Relaxed point defects in Ti4C3 (C2/m)

Each is one defect in a periodic cell, named by the atoms that it adds and removes. Nearby atoms may have rearranged, and its site needn't be the most stable one. Unless it was free, the lattice is the bulk crystal's, which may come from another functional.

Rh in place of one Ti atom (C30RhTi39), relaxed in PBEsol:
70
Lattice="3.141 -7.6816 4.6191 3.141 7.6816 4.6191 -4.7949 0 9.2651" pbc="T T T"
Rh 0.343 0 2.037
C 0.858 -1.548 3.393
C 0.858 1.548 3.393
Ti -0.913 -1.527 4.498
Ti -0.913 1.527 4.498
Ti 1.65 -3.073 4.74
Ti 1.627 0 4.701
Ti 1.65 3.073 4.74
C -0.145 -3.058 5.849
C -0.13 0 5.839
C -0.145 3.058 5.849
Ti 3.483 -4.614 6.73
Ti 3.489 -1.537 6.743
Ti 3.489 1.537 6.743
Ti 3.483 4.614 6.73
Ti -2.045 0 6.754
Ti 0.377 -4.581 7.134
Ti 0.39 -1.531 7.128
Ti 0.39 1.531 7.128
Ti 0.377 4.581 7.134
C 4.02 -3.076 8.014
C -1.522 -1.532 8.031
C 4.015 0 8.017
C -1.522 1.532 8.031
C 4.02 3.076 8.014
Ti 2.231 -3.076 9.13
Ti 2.241 0 9.148
Ti 2.231 3.076 9.13
Ti -3.301 -1.537 9.158
Ti -3.301 1.537 9.158
C 0.748 -4.608 9.252
C 0.754 -1.538 9.259
C -4.783 0 9.254
C 0.754 1.538 9.259
C 0.748 4.608 9.252
Ti -0.739 -3.07 9.376
Ti 4.792 -1.539 9.36
Ti -0.729 0 9.357
Ti 4.792 1.539 9.36
Ti -0.739 3.07 9.376
C -2.538 -3.066 10.5
C 3.028 -1.543 10.492
C -2.47 0 10.481
C 3.028 1.543 10.492
C -2.538 3.066 10.5
Ti 1.085 -4.617 11.381
Ti 1.104 -1.54 11.381
Ti 1.104 1.54 11.381
Ti 1.085 4.617 11.381
Ti -2.009 -4.605 11.761
Ti -2.026 -1.538 11.769
Ti 3.564 0 11.756
Ti -2.026 1.538 11.769
Ti -2.009 4.605 11.761
C 1.629 0 12.648
C 1.623 -3.081 12.651
C 1.623 3.081 12.651
Ti -0.168 -3.071 13.762
Ti -0.164 0 13.78
Ti -0.168 3.071 13.762
C -1.649 -4.612 13.872
C -1.646 -1.536 13.885
C 3.87 0 13.888
C -1.646 1.536 13.885
C -1.649 4.612 13.872
Ti 2.396 -1.539 13.993
Ti 2.396 1.539 13.993
C 0.611 -1.532 15.117
C 0.611 1.532 15.117
Ti 1.133 0 16.399

Rh in place of one C atom (C29RhTi40), relaxed in PBEsol:
70
Lattice="3.141 -7.6816 4.6191 3.141 7.6816 4.6191 -4.7949 0 9.2651" pbc="T T T"
Rh 0 0 0
Ti 0.308 0 2.347
C 0.888 -1.551 3.446
C 0.888 1.551 3.446
Ti -0.913 -1.536 4.544
Ti -0.913 1.536 4.544
C 3.141 -4.563 4.619
C 3.141 -1.528 4.619
C -2.397 0 4.633
C 3.141 1.528 4.619
C 3.141 4.563 4.619
Ti 1.654 -3.047 4.757
Ti 1.678 0 4.804
Ti 1.654 3.047 4.757
C -0.133 -3.068 5.868
C -0.14 0 5.882
C -0.133 3.068 5.868
Ti 3.495 -4.624 6.726
Ti 3.508 -1.513 6.742
Ti 3.508 1.513 6.742
Ti 3.495 4.624 6.726
Ti -2.037 0 6.772
Ti 0.378 -4.606 7.13
Ti 0.413 -1.532 7.132
Ti 0.413 1.532 7.132
Ti 0.378 4.606 7.13
C 3.985 -3.104 7.988
C -1.473 -1.546 8.035
C -1.473 1.546 8.035
C 3.985 3.104 7.988
C 4.218 0 8.106
Ti 2.202 -3.101 9.122
Ti -3.174 -1.737 9.132
Ti 2.234 0 9.105
Ti -3.174 1.737 9.132
Ti 2.202 3.101 9.122
C 0.744 -4.625 9.252
C 0.744 -1.536 9.252
C 0.744 1.536 9.252
C 0.744 4.625 9.252
Ti -0.715 -3.101 9.382
Ti 4.661 -1.737 9.371
Ti -0.746 0 9.398
Ti 4.661 1.737 9.371
Ti -0.715 3.101 9.382
C -2.731 0 10.398
C -2.498 -3.104 10.515
C 2.96 -1.546 10.468
C 2.96 1.546 10.468
C -2.498 3.104 10.515
Ti 1.109 -4.606 11.374
Ti 1.074 -1.532 11.371
Ti 1.074 1.532 11.371
Ti 1.109 4.606 11.374
Ti 3.524 0 11.731
Ti -2.008 -4.624 11.777
Ti -2.021 -1.513 11.762
Ti -2.021 1.513 11.762
Ti -2.008 4.624 11.777
C 1.62 -3.068 12.635
C 1.627 0 12.621
C 1.62 3.068 12.635
Ti -0.167 -3.047 13.746
Ti -0.191 0 13.699
Ti -0.167 3.047 13.746
Ti 2.4 -1.536 13.959
Ti 2.4 1.536 13.959
C 0.599 -1.551 15.057
C 0.599 1.551 15.057
Ti 1.179 0 16.157
